Relaxed structures from a DFT study of HfBr4 adsorbed on amorphous SiO2 with 4.1 Si-CH3 per nm²

They can include metastable forms and reference structures, such as a clean host or a free molecule. Learned potentials proposed many of the starting structures, and made any amorphous part.

A slab (Br4C6H24HfO54Si29), relaxed in r2SCAN+rVV10 with the first 34 atoms held:
118
Lattice="12.0481 0 0 -0.1842 12.0409 0 0 0 32" pbc="T T F"
H 6.495 8.504 5
H 1.397 2.37 5.221
H 5.891 4.253 5.189
H 11.44 11.547 5.236
O 0.269 11.591 5.618
O 0.771 2.226 5.933
O 8.161 3.645 6.092
H 10.633 4.226 6.212
Si 6.606 3.958 6.436
Si 6.571 8.685 6.449
Si 0.771 0.764 6.654
O 7.192 10.182 6.744
H 2.94 4.14 6.884
Si 9.444 3.98 7.027
O 5.941 2.668 7.147
O 7.549 7.546 7.092
O 5.076 8.57 7.086
O 2.237 0.405 7.21
O 6.488 5.182 7.481
O 9.145 0.083 7.704
O 11.695 0.874 7.784
O 9.067 5.368 7.81
O 3.884 10.753 7.875
O 9.703 2.679 7.951
Si 7.654 6.183 7.968
Si 7.948 10.878 8
Si 3.326 0.06 8.346
Si 10.2 1.178 8.301
Si 4.285 9.267 8.312
O 8.806 9.659 8.647
O 2.967 8.441 8.835
O 6.863 11.426 9.101
O 5.329 9.28 9.562
O 2.308 11.819 9.685
Si 2.977 4.307 8.334
O 2.972 5.903 8.467
O 4.47 1.163 8.661
Si 5.35 2.524 8.666
O 4.344 3.74 8.982
O 1.748 3.653 9.172
O 7.339 6.455 9.53
Si 2.848 7.028 9.588
O 6.502 2.643 9.816
O 10.321 1.083 9.903
Si 9.239 9.486 10.204
O 1.43 6.834 10.35
O 10.726 10.03 10.456
O 11.698 3.261 10.619
O 4.16 7.008 10.56
Si 1.268 3.363 10.696
O 9.051 7.977 10.716
Si 7.096 11.437 10.713
O 9.001 3.122 10.842
Si 4.997 8.368 10.896
Si 10.426 2.316 10.958
Si 7.544 2.41 11.04
Si 7.722 7.077 10.972
Si 2.018 0.356 11.111
O 7.863 0.836 11.07
O 8.226 10.369 11.09
O 1.99 1.982 11.2
O 0.336 11.895 11.354
O 6.432 7.952 11.511
O 1.657 4.618 11.685
Si 1.186 6.182 11.823
O 3.945 9.224 11.802
Si 11.474 10.633 11.756
O 5.889 11.138 11.763
O 8.087 5.984 12.077
O 0.43 9.434 12.194
O 2.829 11.684 12.189
O 10.712 1.738 12.425
O 7.016 2.72 12.548
O 11.744 6.235 12.464
O 1.974 7.25 12.799
Si 3.388 10.324 12.821
O 10.426 11.179 12.876
H 10.442 4.274 13.18
H 8.954 3.409 13.331
Si 1.174 8.574 13.34
Si 6.035 11.148 13.419
Si 10.271 0.628 13.528
Si 8.6 5.813 13.634
H 8.309 10.23 13.673
O 8.685 0.908 13.783
C 9.52 4.218 13.759
H 7.044 9.012 13.827
O 6.155 0.632 13.901
Si 7.299 1.779 13.892
O 2.302 9.648 13.884
O 4.556 10.58 13.93
Si 11.34 6.671 14.029
O 9.746 6.948 14.005
C 7.321 10.036 14.083
O 0.053 8.096 14.378
H 6.339 5.374 14.479
H 6.786 7.057 14.684
H 9.778 3.97 14.788
C 7.163 6.036 14.751
H -0.026 4.438 14.917
H 0.201 0.686 14.977
C 11.173 0.803 15.106
H 7.355 10.116 15.171
C -0.039 5.47 15.261
Br 2.838 0.5 15.511
C 7.105 2.677 15.476
H 6.103 3.109 15.525
H 0.988 5.766 15.493
H 10.988 1.78 15.559
Br 4.173 7.736 15.565
H 7.829 3.459 15.677
H 10.846 0.039 15.815
H 7.418 5.858 15.798
Hf 3.438 10.148 15.949
H 11.447 5.515 16.197
H 7.17 1.93 16.271
Br 1.53 9.571 17.413
Br 5.349 10.785 17.394

A slab (Br4C6H24HfO54Si29), relaxed in r2SCAN+rVV10 with the first 34 atoms held:
118
Lattice="12.0481 0 0 -0.1842 12.0409 0 0 0 32" pbc="T T F"
H 6.495 8.504 5
H 1.397 2.37 5.221
H 5.891 4.253 5.189
H 11.44 11.547 5.236
O 0.269 11.591 5.618
O 0.771 2.226 5.933
O 8.161 3.645 6.092
H 10.633 4.226 6.212
Si 6.606 3.958 6.436
Si 6.571 8.685 6.449
Si 0.771 0.764 6.654
O 7.192 10.182 6.744
H 2.94 4.14 6.884
Si 9.444 3.98 7.027
O 5.941 2.668 7.147
O 7.549 7.546 7.092
O 5.076 8.57 7.086
O 2.237 0.405 7.21
O 6.488 5.182 7.481
O 9.145 0.083 7.704
O 11.695 0.874 7.784
O 9.067 5.368 7.81
O 3.884 10.753 7.875
O 9.703 2.679 7.951
Si 7.654 6.183 7.968
Si 7.948 10.878 8
Si 3.326 0.06 8.346
Si 10.2 1.178 8.301
Si 4.285 9.267 8.312
O 8.806 9.659 8.647
O 2.967 8.441 8.835
O 6.863 11.426 9.101
O 5.329 9.28 9.562
O 2.308 11.819 9.685
Si 3 4.309 8.337
O 3.039 5.903 8.5
O 4.478 1.154 8.656
Si 5.358 2.511 8.669
O 4.359 3.728 8.99
O 1.76 3.656 9.157
O 7.332 6.438 9.527
Si 2.849 7.037 9.604
O 6.506 2.613 9.831
O 10.353 1.1 9.896
Si 9.208 9.475 10.209
O 1.412 6.811 10.32
O 10.682 10.036 10.462
O 11.696 3.292 10.594
O 4.115 7.079 10.632
Si 1.269 3.352 10.675
O 9.052 7.958 10.706
Si 7.123 11.483 10.707
O 9.014 3.156 10.834
Si 10.438 2.338 10.938
Si 5.014 8.405 10.931
O 8.007 0.845 10.994
Si 7.583 2.393 11.026
Si 7.726 7.059 10.96
Si 1.991 0.327 11.111
O 8.156 10.324 11.095
O 1.95 1.955 11.168
O 0.303 11.87 11.319
O 6.45 7.935 11.499
O 1.661 4.597 11.669
Si 1.172 6.153 11.794
Si 11.469 10.603 11.752
O 5.916 11.403 11.798
O 4.157 9.318 11.96
O 8.083 5.966 12.068
O 0.396 9.385 12.177
O 2.739 11.624 12.21
O 10.721 1.751 12.403
O 11.725 6.216 12.425
O 7.049 2.624 12.553
O 1.97 7.197 12.771
Si 3.377 10.34 12.943
O 10.444 11.165 12.889
H 10.413 4.34 13.049
H 8.976 3.418 13.266
Si 1.188 8.54 13.312
Si 6.015 11.226 13.433
Si 10.332 0.628 13.506
H 6.967 9.028 13.493
Si 8.595 5.817 13.623
C 9.538 4.231 13.691
H 8.243 10.223 13.655
O 8.735 0.858 13.783
Si 7.426 1.814 13.944
O 2.331 9.529 13.857
Br 3.586 2.313 14.037
Si 11.343 6.645 13.998
O 9.747 6.939 13.998
C 7.229 9.976 13.964
O 4.489 10.917 13.991
O 6.251 0.665 14.172
H 6.31 5.413 14.436
O 0.07 8.05 14.361
H 6.791 7.096 14.637
H 9.882 3.958 14.684
C 7.137 6.064 14.724
H 0.317 0.896 14.831
H 0.033 4.399 14.796
C 11.293 0.88 15.041
H 7.194 9.866 15.047
C -0.047 5.406 15.203
H 11.033 1.828 15.515
C 7.353 2.786 15.49
H 0.955 5.723 15.5
H 6.4 3.311 15.568
H 8.146 3.51 15.632
H 11.111 0.081 15.761
Hf 4.455 0.651 15.762
H 7.37 5.886 15.775
H 11.397 5.364 16.112
H 7.401 2.071 16.317
Br 2.203 11.502 16.379
Br 5.968 11.295 17.046
Br 4.4 2.376 17.554

A slab (Br4C6H24HfO54Si29), relaxed in r2SCAN+rVV10 with the first 34 atoms held:
118
Lattice="12.0481 0 0 -0.1842 12.0409 0 0 0 32" pbc="T T F"
H 6.495 8.504 5
H 1.397 2.37 5.221
H 5.891 4.253 5.189
H 11.44 11.547 5.236
O 0.269 11.591 5.618
O 0.771 2.226 5.933
O 8.161 3.645 6.092
H 10.633 4.226 6.212
Si 6.606 3.958 6.436
Si 6.571 8.685 6.449
Si 0.771 0.764 6.654
O 7.192 10.182 6.744
H 2.94 4.14 6.884
Si 9.444 3.98 7.027
O 5.941 2.668 7.147
O 7.549 7.546 7.092
O 5.076 8.57 7.086
O 2.237 0.405 7.21
O 6.488 5.182 7.481
O 9.145 0.083 7.704
O 11.695 0.874 7.784
O 9.067 5.368 7.81
O 3.884 10.753 7.875
O 9.703 2.679 7.951
Si 7.654 6.183 7.968
Si 7.948 10.878 8
Si 3.326 0.06 8.346
Si 10.2 1.178 8.301
Si 4.285 9.267 8.312
O 8.806 9.659 8.647
O 2.967 8.441 8.835
O 6.863 11.426 9.101
O 5.329 9.28 9.562
O 2.308 11.819 9.685
Si 2.997 4.307 8.335
O 2.992 5.901 8.48
O 4.469 1.165 8.659
Si 5.356 2.518 8.666
O 4.366 3.744 8.985
O 1.778 3.633 9.171
O 7.331 6.455 9.527
Si 2.851 7.031 9.596
O 6.513 2.623 9.814
O 10.336 1.086 9.9
Si 9.224 9.484 10.203
O 1.424 6.815 10.341
O 10.705 10.044 10.433
O 11.71 3.274 10.583
O 4.147 7.032 10.585
Si 1.28 3.341 10.688
O 9.045 7.973 10.716
Si 7.107 11.457 10.711
O 9.018 3.144 10.816
Si 10.44 2.335 10.929
Si 4.984 8.399 10.917
Si 7.573 2.407 11.023
Si 7.707 7.086 10.964
Si 2.026 0.321 11.13
O 7.93 0.841 11.058
O 8.203 10.355 11.093
O 1.976 1.956 11.212
O 0.339 11.859 11.355
O 6.426 7.959 11.513
O 1.658 4.595 11.685
Si 11.462 10.606 11.742
Si 1.173 6.157 11.809
O 5.888 11.233 11.75
O 3.978 9.255 11.852
O 8.066 5.988 12.07
O 0.347 9.361 12.183
O 2.794 11.667 12.248
O 10.735 1.767 12.4
O 11.723 6.209 12.442
O 7.056 2.718 12.535
O 1.957 7.202 12.801
Si 3.386 10.312 12.933
O 10.414 11.185 12.855
H 10.408 4.324 13.145
H 8.94 3.439 13.286
Si 1.167 8.552 13.321
Si 5.997 11.197 13.412
Si 10.319 0.644 13.491
Si 8.575 5.835 13.622
C 9.496 4.24 13.737
H 7.091 9.072 13.714
H 8.312 10.334 13.709
O 8.76 0.955 13.839
O 6.212 0.677 13.947
Si 7.358 1.808 13.893
O 2.272 9.582 13.863
O 4.564 10.671 13.95
Si 11.325 6.655 14.002
O 9.731 6.956 13.999
C 7.31 10.087 14.05
O 0.059 8.052 14.381
H 6.304 5.416 14.45
Br 3.01 2.722 14.634
H 6.746 7.113 14.612
H 0.365 0.676 14.718
C 7.116 6.091 14.724
H 9.774 3.965 14.753
H -0.034 4.404 14.846
C 11.363 0.822 14.991
H 7.289 10.099 15.142
C 11.959 5.421 15.23
H 11.257 1.815 15.43
C 7.168 2.754 15.455
H 6.172 3.199 15.49
H 0.919 5.723 15.523
H 7.898 3.533 15.641
H 11.112 0.08 15.751
H 7.355 5.939 15.777
H 11.351 5.41 16.138
H 7.225 2.029 16.271
Br 2.361 11.432 16.822
Hf 2.753 1.82 16.897
Br 0.783 2.811 17.97
Br 4.695 2.415 18.265
